Relaxed surfaces of Au2SiTe3 (Cmc21)

Miller indices refer to the conventional cell with roughly a = 13.8 Å, b = 8.6 Å, c = 7.0 Å. A slab's termination, or an adsorbate's site, needn't be the most stable one. Unless it was free, the lattice is the bulk crystal's, which may come from another functional.

A (100) slab (8 Au, 4 Si and 12 Te atoms), relaxed in r2SCAN:
24
Lattice="6.8587 0 0 0 8.6895 0 0 0 24.9937" pbc="T T F"
Te 6.166 2.459 7.126
Te 2.736 6.23 7.126
Au 4.392 4.285 7.628
Au 0.962 4.404 7.628
Si 6.702 1.186 9.248
Si 3.273 7.503 9.248
Te 2.412 1.179 9.317
Te 5.841 7.51 9.317
Au 4.353 4.28 10.904
Au 0.923 4.409 10.904
Te 6.134 2.45 11.365
Te 2.704 6.24 11.365
Te 2.704 1.895 13.629
Te 6.134 6.795 13.629
Au 0.923 0.064 14.09
Au 4.353 8.625 14.09
Si 3.273 3.158 15.746
Te 5.841 3.166 15.677
Te 2.412 5.524 15.677
Si 6.702 5.531 15.746
Au 0.962 0.059 17.366
Au 4.392 8.63 17.366
Te 2.736 1.886 17.868
Te 6.166 6.804 17.868
